Relaxed structures: Fm-3m Rb2PtCl6(110) on Fd-3m Si(110)

1 cell of Rb2PtCl6(110) on 3 of Si(110), with [1-10] along [1-1-2]; the film is strained by −4.4% and −4.4% in the plane and +4.3% along its normal. The learned potential PET-MAD placed the film on the substrate, for up to three pairs of terminations. DFT then relaxed up to 6 Å on each side of the interface, with the rest of the substrate held and the rest of the film rigid, and the same atoms of each slab alone.

The interface (36 Cl, 6 H, 6 Pt, 12 Rb and 72 Si atoms), relaxed in r2SCAN+rVV10:
132
Lattice="3.8403 5.431 0 -7.6806 5.431 0 0 0 60.48" pbc="T T F"
H 0.008 2.223 7.266
H -5.749 4.58 7.266
H -1.909 4.58 7.266
H 1.932 4.58 7.266
H -3.832 7.654 7.266
H 0.008 7.654 7.266
Si 0.008 1.355 8.483
Si -5.753 5.451 8.482
Si -1.913 5.451 8.482
Si 1.927 5.451 8.482
Si -3.832 6.786 8.483
Si 0.008 6.786 8.483
Si -3.835 2.723 10.382
Si 0.006 2.723 10.382
Si -5.754 4.077 10.381
Si -1.914 4.077 10.381
Si 1.927 4.077 10.381
Si -3.835 8.154 10.382
Si 0.004 1.359 12.295
Si -5.758 5.435 12.296
Si -1.918 5.435 12.296
Si 1.922 5.435 12.296
Si -3.836 6.79 12.295
Si 0.004 6.79 12.295
Si -3.84 2.716 14.209
Si 0 2.716 14.209
Si -5.76 4.073 14.209
Si -1.92 4.073 14.209
Si 1.92 4.073 14.209
Si -3.84 8.146 14.209
Si 0 1.358 16.13
Si -5.76 5.431 16.13
Si -1.92 5.431 16.13
Si 1.92 5.431 16.13
Si -3.84 6.789 16.13
Si 0 6.789 16.13
Si -3.84 2.716 18.05
Si 0 2.716 18.05
Si -5.76 4.073 18.05
Si -1.92 4.073 18.05
Si 1.92 4.073 18.05
Si -3.84 8.146 18.05
Si 0 1.358 19.97
Si -5.76 5.431 19.97
Si -1.92 5.431 19.97
Si 1.92 5.431 19.97
Si -3.84 6.789 19.97
Si 0 6.789 19.97
Si -3.84 2.716 21.89
Si 0 2.716 21.89
Si -5.76 4.073 21.89
Si -1.92 4.073 21.89
Si 1.92 4.073 21.89
Si -3.84 8.146 21.89
Si 0 1.358 23.81
Si -5.76 5.431 23.81
Si -1.92 5.431 23.81
Si 1.92 5.431 23.81
Si -3.84 6.789 23.81
Si 0 6.789 23.81
Si -0.018 2.712 25.747
Si -3.867 8.157 25.728
Si -1.915 9.459 25.674
Si -1.928 4.088 25.755
Si 1.898 4.093 25.765
Si 0.012 8.12 25.758
Si -5.753 5.404 27.537
Si -0.014 1.266 27.645
Si -3.888 6.791 27.647
Si -1.924 5.523 27.673
Si 0.039 6.85 27.748
Si 1.865 5.363 27.757
Si 0.112 2.998 29.185
Si -2.059 3.778 29.196
Si -3.969 8.304 29.432
Si -1.889 9.402 29.351
Si 1.892 4.31 29.922
Si -0.06 7.961 29.86
Cl -6.044 5.326 30.946
Cl -3.32 7.4 31.361
Cl -2.552 4.802 33.022
Cl 1.437 2.214 33.217
Pt -4.372 6.252 33.178
Rb 3.28 4.905 33.62
Rb -0.555 7.525 33.606
Cl -5.278 4.965 34.857
Cl -3.322 7.692 35.127
Cl -1.519 2.189 35.319
Cl 0.439 4.941 35.344
Rb 1.502 2.152 36.943
Rb -2.537 4.998 36.97
Cl 3.299 4.95 36.997
Pt 1.394 6.291 37.003
Cl -0.508 7.632 37.008
Cl -1.517 2.179 38.663
Cl 0.469 4.971 38.666
Cl -5.292 4.966 38.936
Cl -3.431 7.604 38.933
Cl 1.42 2.199 40.612
Cl -2.468 4.941 40.614
Rb 3.287 4.952 40.614
Pt -4.363 6.287 40.612
Rb -0.496 7.624 40.617
Cl -5.292 4.971 42.292
Cl -3.437 7.61 42.289
Cl -1.511 2.173 42.559
Cl 0.468 4.966 42.562
Rb 1.424 2.193 44.243
Cl 3.292 4.94 44.24
Rb -2.473 4.952 44.239
Pt 1.398 6.287 44.237
Cl -0.5 7.63 44.237
Cl -1.517 2.179 45.915
Cl 0.469 4.971 45.918
Cl -5.292 4.966 46.187
Cl -3.431 7.604 46.185
Cl 1.417 2.197 47.858
Cl -2.461 4.945 47.86
Rb 3.27 4.963 47.859
Pt -4.362 6.287 47.864
Rb -0.476 7.613 47.861
Cl -3.433 7.611 49.548
Cl -5.295 4.968 49.55
Cl -1.51 2.166 49.818
Cl 0.473 4.971 49.818
Rb 1.359 2.245 51.407
Rb -2.401 4.903 51.391
Cl 3.307 4.941 51.531
Pt 1.398 6.288 51.524
Cl -0.512 7.639 51.519
Cl -1.51 2.194 53.174
Cl 0.454 4.96 53.175

The strained slab of Fm-3m Rb2PtCl6(110) alone (36 Cl, 6 Pt and 12 Rb atoms), relaxed in r2SCAN+rVV10:
54
Lattice="3.8403 5.431 0 -7.6806 5.431 0 0 0 34.56" pbc="T T F"
Cl -5.346 4.937 6.554
Cl -3.462 7.602 6.553
Cl 1.371 2.185 8.206
Cl -2.497 4.922 8.205
Pt -4.403 6.269 8.194
Rb 3.323 4.879 8.313
Rb -0.608 7.658 8.31
Cl -5.332 4.954 9.898
Cl -3.474 7.584 9.897
Cl -1.549 2.158 10.17
Cl 0.426 4.945 10.172
Rb 1.411 2.159 11.837
Rb -2.535 4.947 11.833
Cl 3.258 4.929 11.85
Pt 1.358 6.269 11.845
Cl -0.542 7.609 11.845
Cl -1.555 2.16 13.517
Cl 0.43 4.951 13.52
Cl -5.331 4.946 13.79
Cl -3.469 7.585 13.787
Cl 1.382 2.18 15.465
Cl -2.507 4.921 15.468
Rb 3.248 4.933 15.467
Pt -4.402 6.267 15.466
Rb -0.535 7.604 15.471
Cl -5.33 4.951 17.145
Cl -3.476 7.591 17.143
Cl -1.549 2.154 17.413
Cl 0.429 4.946 17.416
Rb 1.385 2.173 19.097
Rb -2.512 4.933 19.093
Cl 3.254 4.921 19.094
Pt 1.359 6.267 19.091
Cl -0.539 7.611 19.091
Cl -1.555 2.16 20.769
Cl 0.43 4.951 20.771
Cl -5.331 4.946 21.041
Cl -3.469 7.585 21.039
Cl 1.379 2.177 22.712
Cl -2.5 4.925 22.714
Rb 3.231 4.944 22.713
Pt -4.401 6.267 22.718
Rb -0.514 7.594 22.715
Cl -5.334 4.949 24.404
Cl -3.472 7.591 24.402
Cl -1.549 2.147 24.672
Cl 0.435 4.952 24.672
Rb -2.439 4.883 26.245
Rb 1.32 2.225 26.261
Cl 3.268 4.921 26.385
Pt 1.359 6.268 26.378
Cl -0.55 7.619 26.373
Cl -1.549 2.174 28.027
Cl 0.415 4.94 28.029
